Relaxed structures: Cmcm TiSi2(010) on Fm-3m LiF(100)

5 cells of TiSi2(010) on 8 of LiF(100), with [10-2] along [001]; the film is strained by +0.7% and −0.4% in the plane and +0.0% along its normal. The learned potential PET-MAD placed the film on the substrate, for up to three pairs of terminations. DFT then relaxed up to 6 Å on each side of the interface, with the rest of the substrate held and the rest of the film rigid, and the same atoms of each slab alone.

The interface (72 F, 72 Li, 40 Si and 20 Ti atoms), relaxed in r2SCAN+rVV10:
204
Lattice="5.6093 5.6093 0 -5.6093 5.6093 0 0 0 43.2" pbc="T T F"
F -1.398 1.402 6.59
F -4.202 4.207 6.59
F -1.398 4.207 6.59
F 1.407 4.207 6.59
F -4.202 7.011 6.59
F -1.398 7.011 6.59
F 1.407 7.011 6.59
F -1.398 9.816 6.59
Li -2.803 2.803 6.673
Li 0.002 2.803 6.673
Li -5.608 5.607 6.673
Li -2.803 5.607 6.673
Li 0.002 5.607 6.673
Li 2.806 5.607 6.673
Li -2.803 8.412 6.673
Li 0.002 8.412 6.673
Li -1.398 1.404 8.606
F -2.802 2.804 8.617
F 0.003 2.804 8.617
Li -4.203 4.209 8.606
Li -1.398 4.209 8.606
Li 1.407 4.209 8.606
F -5.607 5.609 8.617
F -2.802 5.609 8.617
F 0.003 5.609 8.617
F 2.807 5.609 8.617
Li -4.203 7.013 8.606
Li -1.398 7.013 8.606
Li 1.407 7.013 8.606
F -2.802 8.413 8.617
F 0.003 8.413 8.617
Li -1.398 9.818 8.606
Li 0 0 10.606
F -1.402 1.402 10.606
F 1.402 1.402 10.606
Li -2.805 2.805 10.606
Li 0 2.805 10.606
Li 2.805 2.805 10.606
F -4.207 4.207 10.606
F -1.402 4.207 10.606
F 1.402 4.207 10.606
F 4.207 4.207 10.606
Li -2.805 5.609 10.606
Li 0 5.609 10.606
Li 2.805 5.609 10.606
F -1.402 7.012 10.606
F 1.402 7.012 10.606
Li 0 8.414 10.606
F 0 0 12.589
Li -1.402 1.402 12.589
Li 1.402 1.402 12.589
F -2.805 2.805 12.589
F 0 2.805 12.589
F 2.805 2.805 12.589
Li -4.207 4.207 12.589
Li -1.402 4.207 12.589
Li 1.402 4.207 12.589
Li 4.207 4.207 12.589
F -2.805 5.609 12.589
F 0 5.609 12.589
F 2.805 5.609 12.589
Li -1.402 7.012 12.589
Li 1.402 7.012 12.589
F 0 8.414 12.589
Li 0 0 14.572
F -1.402 1.402 14.572
F 1.402 1.402 14.572
Li -2.805 2.805 14.572
Li 0 2.805 14.572
Li 2.805 2.805 14.572
F -4.207 4.207 14.572
F -1.402 4.207 14.572
F 1.402 4.207 14.572
F 4.207 4.207 14.572
Li -2.805 5.609 14.572
Li 0 5.609 14.572
Li 2.805 5.609 14.572
F -1.402 7.012 14.572
F 1.402 7.012 14.572
Li 0 8.414 14.572
F 0 0 16.555
Li -1.402 1.402 16.555
Li 1.402 1.402 16.555
F -2.805 2.805 16.555
F 0 2.805 16.555
F 2.805 2.805 16.555
Li -4.207 4.207 16.555
Li -1.402 4.207 16.555
Li 1.402 4.207 16.555
Li 4.207 4.207 16.555
F -2.805 5.609 16.555
F 0 5.609 16.555
F 2.805 5.609 16.555
Li -1.402 7.012 16.555
Li 1.402 7.012 16.555
F 0 8.414 16.555
Li -0.001 0 18.546
Li 2.804 2.804 18.527
F 1.391 4.217 18.538
F 4.216 4.22 18.538
F -4.216 6.999 18.539
F -1.392 7.002 18.538
Li 2.803 8.413 18.526
Li -0.011 2.804 18.551
F -4.193 4.198 18.557
F -1.413 4.193 18.558
Li -2.799 5.598 18.553
Li 0 5.61 18.551
Li 2.798 5.621 18.553
F 1.412 7.026 18.559
F 4.193 7.021 18.557
Li 0.01 8.414 18.551
F 2.805 2.804 20.424
Li 1.377 1.384 20.515
Li 1.38 4.231 20.507
Li -1.382 6.987 20.51
Li -1.376 9.834 20.512
F 0 0.001 20.566
F -0.061 2.789 20.557
Li -4.184 4.206 20.555
Li -1.399 4.18 20.592
F -2.796 5.544 20.568
F -0.002 5.608 20.558
F 2.796 5.675 20.567
Li 1.396 7.04 20.602
Li 4.184 7.014 20.556
F 0.059 8.431 20.555
F -2.804 2.806 20.758
Li 2.806 2.807 22.294
F 1.404 1.447 22.388
F 1.446 4.204 22.375
F -1.446 7.014 22.379
F -1.402 9.773 22.384
Li 0.201 2.813 22.639
Li 2.797 5.423 22.611
Li -2.8 5.8 22.625
Li -0.197 8.405 22.637
Li 0.003 5.608 22.73
Li 5.605 5.61 22.724
F -1.161 4.029 22.982
F 4.033 6.748 23.049
F 1.167 7.181 22.952
Li 2.801 8.406 23.014
F -4.038 4.471 23.054
Ti -0.596 3.966 25.305
Ti -3.949 5.025 25.277
Ti 3.929 6.181 25.279
Ti 0.575 7.244 25.316
Ti 2.795 2.8 25.434
Si 1.684 5.027 25.5
Si -1.704 6.181 25.513
Si 0.558 1.686 25.582
Si -0.579 9.522 25.577
Si 2.795 8.409 25.806
Si 1.092 3.389 27.272
Si -2.252 4.548 27.291
Si 5.599 5.603 27.26
Si 2.231 6.657 27.289
Si -1.112 7.824 27.275
Ti -1.145 2.248 27.962
Ti 3.37 4.47 27.971
Ti -0.011 5.605 27.987
Ti -3.391 6.739 27.97
Ti 1.126 8.96 27.963
Si 0.545 1.682 29.944
Si 2.794 2.8 29.943
Si -0.575 3.923 29.942
Si -3.937 5.048 29.934
Si 1.671 5.039 29.946
Si -1.692 6.17 29.946
Si 3.917 6.16 29.935
Si 0.555 7.286 29.943
Si 2.795 8.409 29.946
Si -0.565 9.527 29.944
Ti 1.111 3.361 31.937
Ti -2.254 4.482 31.937
Ti 5.599 5.604 31.937
Ti 2.233 6.726 31.937
Ti -1.132 7.848 31.937
Si -1.133 2.239 32.551
Si 3.355 4.482 32.551
Si -0.011 5.604 32.551
Si -3.376 6.726 32.551
Si 1.111 8.97 32.551
Si 2.793 2.8 34.176
Si -0.572 3.922 34.176
Si -3.938 5.044 34.176
Si 3.915 6.166 34.176
Si 0.55 7.287 34.176
Ti 0.55 1.678 34.654
Ti 1.672 5.043 34.654
Ti -1.693 6.165 34.654
Ti 2.794 8.409 34.654
Ti -0.571 9.531 34.654
Si -1.133 2.24 36.681
Si 1.116 3.363 36.669
Si -2.25 4.485 36.669
Si 3.355 4.483 36.681
Si -0.011 5.605 36.681
Si 5.603 5.606 36.669
Si -3.377 6.727 36.681
Si 2.238 6.728 36.669
Si -1.128 7.85 36.669
Si 1.111 8.971 36.681

The strained slab of Cmcm TiSi2(010) alone (40 Si and 20 Ti atoms), relaxed in r2SCAN+rVV10:
60
Lattice="5.6093 5.6093 0 -5.6093 5.6093 0 0 0 25.6" pbc="T T F"
Ti 2.8 2.81 7.112
Ti -0.566 3.932 7.119
Ti -3.935 5.041 7.121
Ti 3.915 6.152 7.116
Ti 0.551 7.282 7.112
Si 1.674 5.044 7.187
Si -0.567 9.529 7.229
Si 0.553 1.679 7.327
Si -1.692 6.168 7.275
Si 2.797 8.406 7.317
Si 1.119 3.387 9.013
Si -2.251 4.49 9.03
Si 2.23 6.702 9.011
Si -1.127 7.857 9.011
Si -0.01 11.196 9.022
Ti -1.129 2.237 9.713
Ti 3.36 4.48 9.724
Ti -0.013 5.61 9.722
Ti -3.377 6.733 9.716
Ti 1.12 8.963 9.719
Si 0.553 1.679 11.688
Si 2.797 2.8 11.688
Si -0.568 3.922 11.686
Si -3.934 5.044 11.686
Si 1.675 5.044 11.691
Si -1.692 6.167 11.69
Si 3.919 6.165 11.687
Si 0.553 7.287 11.688
Si 2.797 8.408 11.689
Si -0.568 9.53 11.69
Ti 1.114 3.361 13.683
Ti -2.252 4.483 13.683
Ti 5.601 5.604 13.683
Ti 2.236 6.726 13.683
Ti -1.13 7.848 13.683
Si -1.13 2.239 14.297
Si 3.358 4.483 14.297
Si -0.008 5.604 14.297
Si -3.374 6.726 14.297
Si 1.114 8.97 14.297
Si 2.796 2.8 15.923
Si -0.57 3.922 15.923
Si -3.935 5.044 15.923
Si 3.918 6.166 15.923
Si 0.552 7.288 15.923
Ti 0.553 1.678 16.4
Ti 1.675 5.044 16.4
Ti -1.691 6.166 16.4
Ti 2.797 8.409 16.4
Ti -0.569 9.531 16.4
Si -1.13 2.24 18.427
Si 1.118 3.363 18.416
Si -2.247 4.485 18.416
Si 3.357 4.483 18.427
Si -0.008 5.605 18.427
Si 5.606 5.607 18.416
Si -3.374 6.727 18.427
Si 2.24 6.729 18.416
Si -1.125 7.851 18.416
Si 1.113 8.971 18.427

The interface (72 F, 72 Li, 40 Si and 20 Ti atoms), relaxed in r2SCAN+rVV10:
204
Lattice="5.6093 5.6093 0 -5.6093 5.6093 0 0 0 44.8" pbc="T T F"
F -1.398 1.402 7.074
F -4.202 4.207 7.074
F -1.398 4.207 7.074
F 1.407 4.207 7.074
F -4.202 7.011 7.074
F -1.398 7.011 7.074
F 1.407 7.011 7.074
F -1.398 9.816 7.074
Li -2.803 2.803 7.157
Li 0.002 2.803 7.157
Li -5.608 5.607 7.157
Li -2.803 5.607 7.157
Li 0.002 5.607 7.157
Li 2.806 5.607 7.157
Li -2.803 8.412 7.157
Li 0.002 8.412 7.157
Li -1.398 1.404 9.09
F -2.802 2.804 9.101
F 0.003 2.804 9.101
Li -4.203 4.209 9.09
Li -1.398 4.209 9.09
Li 1.407 4.209 9.09
F -5.607 5.609 9.101
F -2.802 5.609 9.101
F 0.003 5.609 9.101
F 2.807 5.609 9.101
Li -4.203 7.013 9.09
Li -1.398 7.013 9.09
Li 1.407 7.013 9.09
F -2.802 8.413 9.101
F 0.003 8.413 9.101
Li -1.398 9.818 9.09
Li 0 0 11.09
F -1.402 1.402 11.09
F 1.402 1.402 11.09
Li -2.805 2.805 11.09
Li 0 2.805 11.09
Li 2.805 2.805 11.09
F -4.207 4.207 11.09
F -1.402 4.207 11.09
F 1.402 4.207 11.09
F 4.207 4.207 11.09
Li -2.805 5.609 11.09
Li 0 5.609 11.09
Li 2.805 5.609 11.09
F -1.402 7.012 11.09
F 1.402 7.012 11.09
Li 0 8.414 11.09
F 0 0 13.073
Li -1.402 1.402 13.073
Li 1.402 1.402 13.073
F -2.805 2.805 13.073
F 0 2.805 13.073
F 2.805 2.805 13.073
Li -4.207 4.207 13.073
Li -1.402 4.207 13.073
Li 1.402 4.207 13.073
Li 4.207 4.207 13.073
F -2.805 5.609 13.073
F 0 5.609 13.073
F 2.805 5.609 13.073
Li -1.402 7.012 13.073
Li 1.402 7.012 13.073
F 0 8.414 13.073
Li 0 0 15.056
F -1.402 1.402 15.056
F 1.402 1.402 15.056
Li -2.805 2.805 15.056
Li 0 2.805 15.056
Li 2.805 2.805 15.056
F -4.207 4.207 15.056
F -1.402 4.207 15.056
F 1.402 4.207 15.056
F 4.207 4.207 15.056
Li -2.805 5.609 15.056
Li 0 5.609 15.056
Li 2.805 5.609 15.056
F -1.402 7.012 15.056
F 1.402 7.012 15.056
Li 0 8.414 15.056
F 0 0 17.039
Li -1.402 1.402 17.039
Li 1.402 1.402 17.039
F -2.805 2.805 17.039
F 0 2.805 17.039
F 2.805 2.805 17.039
Li -4.207 4.207 17.039
Li -1.402 4.207 17.039
Li 1.402 4.207 17.039
Li 4.207 4.207 17.039
F -2.805 5.609 17.039
F 0 5.609 17.039
F 2.805 5.609 17.039
Li -1.402 7.012 17.039
Li 1.402 7.012 17.039
F 0 8.414 17.039
Li -0.007 0.006 19.017
F -1.402 1.403 19.032
Li -2.8 2.8 19.017
Li 0.002 2.808 19.028
Li 2.8 2.808 19.029
F -4.207 4.208 19.008
F -1.407 4.208 19.024
F 1.402 4.208 19.019
Li -2.8 5.616 19.016
Li 0.001 5.607 19.028
Li 2.801 5.607 19.027
F -4.207 7.008 19.024
F -1.403 7.012 19.032
F 1.402 7.017 19.025
Li -0.007 8.409 19.017
F -1.398 9.817 19.025
Li -4.208 4.209 20.917
Li -1.404 1.403 21.026
Li 1.399 1.404 21.033
F -2.829 2.832 21.03
F -0.001 2.806 21
F 2.806 2.806 21.001
Li -1.404 4.209 21.032
Li 1.401 4.21 21.019
Li 4.207 4.208 21.032
F -5.585 5.586 21.031
F -2.83 5.588 21.031
F -0.001 5.612 21.001
F 2.805 5.612 21
Li -1.405 7.012 21.027
Li 1.402 7.014 21.032
F 0.025 8.439 21.031
F -1.403 1.403 22.973
Li -2.752 2.768 23.01
Li 0.017 2.81 22.992
Li 2.8 2.825 22.993
F -1.414 4.211 22.983
F 1.403 4.212 23.01
Li 0 5.593 22.994
Li 2.786 5.609 22.994
Li 5.557 5.647 23.013
Li -2.77 5.664 23.013
F -4.211 7.006 22.983
F -1.403 7.012 22.975
F 1.405 7.028 22.984
Li -0.039 8.363 23.012
F -1.389 9.813 22.984
F -4.205 4.219 23.49
Si -4.2 4.24 25.688
Si -0.843 3.116 26.102
Si 3.66 5.37 26.104
Si 0.281 6.493 26.098
Si -3.073 7.603 26.103
Ti 0.295 0.87 26.529
Ti 1.408 4.243 26.519
Ti -1.964 5.359 26.531
Ti 2.523 7.615 26.532
Ti -0.828 8.736 26.531
Si -1.396 1.439 28.497
Si 0.846 2.56 28.491
Si -2.523 3.683 28.484
Si 3.093 3.681 28.495
Si -0.275 4.806 28.495
Si -3.639 5.922 28.488
Si 1.971 5.927 28.491
Si -1.396 7.048 28.492
Si 0.847 8.175 28.488
Si -0.269 10.413 28.484
Ti -0.837 3.124 30.484
Ti -4.201 4.244 30.495
Ti 3.654 5.364 30.484
Ti 0.29 6.488 30.485
Ti -3.082 7.609 30.485
Si 0.287 0.878 31.061
Si 1.409 4.244 31.061
Si -1.957 5.366 31.061
Si 2.53 7.609 31.061
Si -0.835 8.731 31.061
Si 0.849 2.561 32.647
Si -2.517 3.683 32.647
Si 1.971 5.926 32.647
Si -1.395 7.048 32.647
Si -0.273 10.414 32.647
Ti -1.394 1.439 33.211
Ti 3.094 3.683 33.211
Ti -0.272 4.805 33.211
Ti -3.637 5.927 33.211
Ti 0.85 8.17 33.211
Si 0.291 0.879 35.223
Si -0.832 3.123 35.211
Si -4.198 4.245 35.211
Si 1.413 4.245 35.223
Si -1.953 5.366 35.223
Si 3.655 5.367 35.211
Si 0.29 6.489 35.211
Si -3.076 7.611 35.211
Si 2.535 7.61 35.223
Si -0.831 8.732 35.223
Ti 0.847 2.558 37.179
Ti -2.518 3.68 37.179
Ti 1.969 5.924 37.179
Ti -1.397 7.046 37.179
Ti -0.275 10.411 37.179
Si -1.396 1.436 37.766
Si 3.091 3.679 37.766
Si -0.275 4.801 37.766
Si -3.64 5.923 37.766
Si 0.847 8.167 37.766

The strained slab of Cmcm TiSi2(010) alone (40 Si and 20 Ti atoms), relaxed in r2SCAN+rVV10:
60
Lattice="5.6093 5.6093 0 -5.6093 5.6093 0 0 0 25.6" pbc="T T F"
Si -0.835 3.128 7.002
Si -4.2 4.25 7.002
Si 3.652 5.372 7.002
Si 0.287 6.494 7.002
Si -3.079 7.616 7.002
Ti 0.287 0.884 7.475
Ti 1.409 4.25 7.475
Ti -1.957 5.372 7.475
Ti 2.531 7.616 7.475
Ti -0.835 8.738 7.475
Si -1.396 1.446 9.442
Si 0.848 2.567 9.438
Si -2.518 3.689 9.438
Si 3.092 3.689 9.442
Si -0.274 4.811 9.442
Si -3.64 5.933 9.442
Si 1.97 5.933 9.438
Si -1.396 7.055 9.438
Si 0.848 8.177 9.442
Si -0.274 10.42 9.438
Ti -0.835 3.128 11.433
Ti -4.201 4.25 11.433
Ti 3.652 5.372 11.433
Ti 0.287 6.494 11.433
Ti -3.079 7.616 11.433
Si 0.286 0.885 12.011
Si 1.408 4.25 12.011
Si -1.957 5.372 12.011
Si 2.53 7.616 12.011
Si -0.836 8.738 12.011
Si 0.849 2.567 13.597
Si -2.517 3.689 13.597
Si 1.97 5.933 13.597
Si -1.395 7.054 13.597
Si -0.273 10.42 13.597
Ti -1.394 1.446 14.162
Ti 3.093 3.689 14.162
Ti -0.272 4.811 14.162
Ti -3.638 5.933 14.162
Ti 0.85 8.177 14.162
Si 0.291 0.885 16.173
Si -0.832 3.129 16.162
Si -4.198 4.251 16.162
Si 1.413 4.251 16.173
Si -1.953 5.373 16.173
Si 3.655 5.373 16.162
Si 0.29 6.495 16.162
Si -3.076 7.617 16.162
Si 2.534 7.616 16.173
Si -0.831 8.738 16.173
Ti 0.847 2.564 18.13
Ti -2.519 3.686 18.13
Ti 1.969 5.93 18.13
Ti -1.397 7.052 18.13
Ti -0.275 10.418 18.13
Si -1.397 1.442 18.716
Si 3.091 3.686 18.716
Si -0.275 4.808 18.716
Si -3.64 5.929 18.716
Si 0.847 8.173 18.716

The interface (72 F, 72 Li, 40 Si and 20 Ti atoms), relaxed in r2SCAN+rVV10:
204
Lattice="5.6093 5.6093 0 -5.6093 5.6093 0 0 0 44.8" pbc="T T F"
F -1.398 1.402 7.271
F -4.202 4.207 7.271
F -1.398 4.207 7.271
F 1.407 4.207 7.271
F -4.202 7.011 7.271
F -1.398 7.011 7.271
F 1.407 7.011 7.271
F -1.398 9.816 7.271
Li -2.803 2.803 7.354
Li 0.002 2.803 7.354
Li -5.608 5.607 7.354
Li -2.803 5.607 7.354
Li 0.002 5.607 7.354
Li 2.806 5.607 7.354
Li -2.803 8.412 7.354
Li 0.002 8.412 7.354
Li -1.398 1.404 9.287
F -2.802 2.804 9.298
F 0.003 2.804 9.298
Li -4.203 4.209 9.287
Li -1.398 4.209 9.287
Li 1.407 4.209 9.287
F -5.607 5.609 9.298
F -2.802 5.609 9.298
F 0.003 5.609 9.298
F 2.807 5.609 9.298
Li -4.203 7.013 9.287
Li -1.398 7.013 9.287
Li 1.407 7.013 9.287
F -2.802 8.413 9.298
F 0.003 8.413 9.298
Li -1.398 9.818 9.287
Li 0 0 11.287
F -1.402 1.402 11.287
F 1.402 1.402 11.287
Li -2.805 2.805 11.287
Li 0 2.805 11.287
Li 2.805 2.805 11.287
F -4.207 4.207 11.287
F -1.402 4.207 11.287
F 1.402 4.207 11.287
F 4.207 4.207 11.287
Li -2.805 5.609 11.287
Li 0 5.609 11.287
Li 2.805 5.609 11.287
F -1.402 7.012 11.287
F 1.402 7.012 11.287
Li 0 8.414 11.287
F 0 0 13.27
Li -1.402 1.402 13.27
Li 1.402 1.402 13.27
F -2.805 2.805 13.27
F 0 2.805 13.27
F 2.805 2.805 13.27
Li -4.207 4.207 13.27
Li -1.402 4.207 13.27
Li 1.402 4.207 13.27
Li 4.207 4.207 13.27
F -2.805 5.609 13.27
F 0 5.609 13.27
F 2.805 5.609 13.27
Li -1.402 7.012 13.27
Li 1.402 7.012 13.27
F 0 8.414 13.27
Li 0 0 15.253
F -1.402 1.402 15.253
F 1.402 1.402 15.253
Li -2.805 2.805 15.253
Li 0 2.805 15.253
Li 2.805 2.805 15.253
F -4.207 4.207 15.253
F -1.402 4.207 15.253
F 1.402 4.207 15.253
F 4.207 4.207 15.253
Li -2.805 5.609 15.253
Li 0 5.609 15.253
Li 2.805 5.609 15.253
F -1.402 7.012 15.253
F 1.402 7.012 15.253
Li 0 8.414 15.253
F 0 0 17.236
Li -1.402 1.402 17.236
Li 1.402 1.402 17.236
F -2.805 2.805 17.236
F 0 2.805 17.236
F 2.805 2.805 17.236
Li -4.207 4.207 17.236
Li -1.402 4.207 17.236
Li 1.402 4.207 17.236
Li 4.207 4.207 17.236
F -2.805 5.609 17.236
F 0 5.609 17.236
F 2.805 5.609 17.236
Li -1.402 7.012 17.236
Li 1.402 7.012 17.236
F 0 8.414 17.236
F -1.395 1.403 19.226
F 1.402 1.403 19.188
Li -0.01 2.814 19.215
Li 2.812 2.815 19.215
F -4.208 4.215 19.227
F -1.403 4.208 19.232
F 1.402 4.2 19.227
F 4.207 4.208 19.232
Li -2.798 5.6 19.215
Li 0.002 5.613 19.233
Li 2.8 5.613 19.233
Li 5.598 5.6 19.215
F -1.411 7.013 19.227
F 1.402 7.012 19.221
Li 0.001 8.411 19.233
Li 2.8 8.41 19.232
Li 1.401 1.404 21.044
F 0.035 0.035 21.243
Li -1.397 1.402 21.241
F -2.8 2.81 21.206
F 0.035 2.771 21.239
F 2.768 2.772 21.243
Li -4.21 4.212 21.242
Li -1.405 4.209 21.216
Li 1.402 4.205 21.241
Li 4.204 4.207 21.224
F -2.841 5.646 21.239
F -0.007 5.607 21.206
F 2.81 5.605 21.209
Li -1.412 7.014 21.241
Li 1.4 7.013 21.221
F -0.008 8.421 21.21
F -1.345 1.404 23.183
F -1.404 4.209 23.151
F 1.397 4.157 23.184
F 4.205 4.208 23.166
F -4.205 4.263 23.184
Li 0.008 5.624 23.226
Li 2.79 5.627 23.24
F -1.463 7.013 23.182
F 1.401 7.014 23.164
Li 0.009 8.399 23.239
Li 2.794 8.402 23.226
Li -0.1 2.907 23.274
Li 2.894 2.906 23.29
Li -2.707 5.509 23.274
Li -0.096 11.12 23.284
F 1.4 1.414 24.28
Si 1.397 1.416 26.057
Si -2.01 2.547 26.317
Si 2.533 4.783 26.343
Si -0.805 5.893 26.316
Si 1.397 7.026 26.349
Si 0.263 9.267 26.344
Si 0.262 3.67 26.388
Si -3.077 4.77 26.389
Si 4.75 5.882 26.369
Si -1.954 8.17 26.368
Ti -0.316 1.978 28.385
Ti 4.201 4.22 28.39
Ti 0.839 5.33 28.401
Ti -2.501 6.462 28.383
Ti 1.955 8.72 28.402
Si 1.952 3.086 28.875
Si -1.408 4.221 28.901
Si -4.768 5.355 28.875
Si 3.067 6.468 28.885
Si -0.275 7.581 28.885
Si 1.396 1.416 30.51
Si -1.974 2.535 30.514
Si 2.518 4.777 30.494
Si -0.842 5.906 30.514
Si 0.274 9.274 30.494
Ti 0.275 3.66 31.092
Ti -3.091 4.782 31.092
Ti 4.762 5.903 31.092
Ti 1.397 7.025 31.092
Ti -1.969 8.147 31.092
Si -0.286 1.977 33.074
Si 1.958 3.097 33.075
Si -1.408 4.219 33.075
Si 4.201 4.22 33.074
Si -4.773 5.341 33.075
Si 0.835 5.342 33.074
Si -2.53 6.464 33.074
Si 3.08 6.463 33.075
Si -0.286 7.585 33.075
Si 1.957 8.708 33.074
Ti 1.395 1.412 35.03
Ti -1.971 2.534 35.03
Ti 2.517 4.778 35.03
Ti -0.849 5.9 35.03
Ti 0.273 9.265 35.03
Si 0.272 3.657 35.697
Si -3.094 4.779 35.697
Si 4.759 5.901 35.697
Si 1.394 7.023 35.697
Si -1.972 8.145 35.697
Si -0.29 1.976 37.431
Si 4.197 4.219 37.431
Si 0.832 5.341 37.431
Si -2.534 6.463 37.431
Si 1.954 8.707 37.431
Ti 1.954 3.096 37.601
Ti -1.412 4.218 37.601
Ti -4.777 5.34 37.601
Ti 3.076 6.462 37.601
Ti -0.29 7.584 37.601

The strained slab of Cmcm TiSi2(010) alone (40 Si and 20 Ti atoms), relaxed in r2SCAN+rVV10:
60
Lattice="5.6093 5.6093 0 -5.6093 5.6093 0 0 0 25.6" pbc="T T F"
Si 1.395 1.417 7.129
Si -1.971 2.538 7.129
Si 2.516 4.783 7.13
Si -0.849 5.904 7.13
Si 0.272 9.27 7.128
Si 0.273 3.661 7.158
Si -3.093 4.783 7.157
Si 4.76 5.905 7.157
Si 1.394 7.026 7.157
Si -1.971 8.148 7.157
Ti -0.289 1.978 9.22
Ti 4.199 4.221 9.219
Ti 0.833 5.343 9.22
Ti -2.532 6.465 9.219
Ti 1.955 8.709 9.219
Si 1.955 3.099 9.683
Si -1.41 4.221 9.683
Si -4.776 5.343 9.682
Si 3.077 6.465 9.683
Si -0.289 7.587 9.683
Si 1.394 1.417 11.312
Si -1.971 2.538 11.312
Si 2.516 4.782 11.312
Si -0.849 5.904 11.312
Si 0.273 9.27 11.312
Ti 0.272 3.66 11.915
Ti -3.093 4.782 11.915
Ti 4.76 5.904 11.915
Ti 1.394 7.026 11.915
Ti -1.971 8.148 11.915
Si -0.289 1.977 13.898
Si 1.956 3.098 13.899
Si -1.41 4.22 13.899
Si 4.199 4.221 13.898
Si -4.776 5.342 13.899
Si 0.833 5.343 13.898
Si -2.532 6.465 13.898
Si 3.077 6.464 13.899
Si -0.288 7.586 13.899
Si 1.955 8.709 13.898
Ti 1.393 1.413 15.854
Ti -1.973 2.535 15.854
Ti 2.514 4.779 15.854
Ti -0.851 5.9 15.854
Ti 0.271 9.266 15.854
Si 0.27 3.658 16.521
Si -3.096 4.78 16.521
Si 4.757 5.902 16.521
Si 1.391 7.024 16.521
Si -1.974 8.145 16.521
Si -0.292 1.976 18.254
Si 4.195 4.22 18.254
Si 0.83 5.342 18.254
Si -2.536 6.464 18.254
Si 1.951 8.707 18.254
Ti 1.952 3.097 18.425
Ti -1.414 4.219 18.425
Ti -4.78 5.341 18.425
Ti 3.073 6.463 18.425
Ti -0.292 7.585 18.425
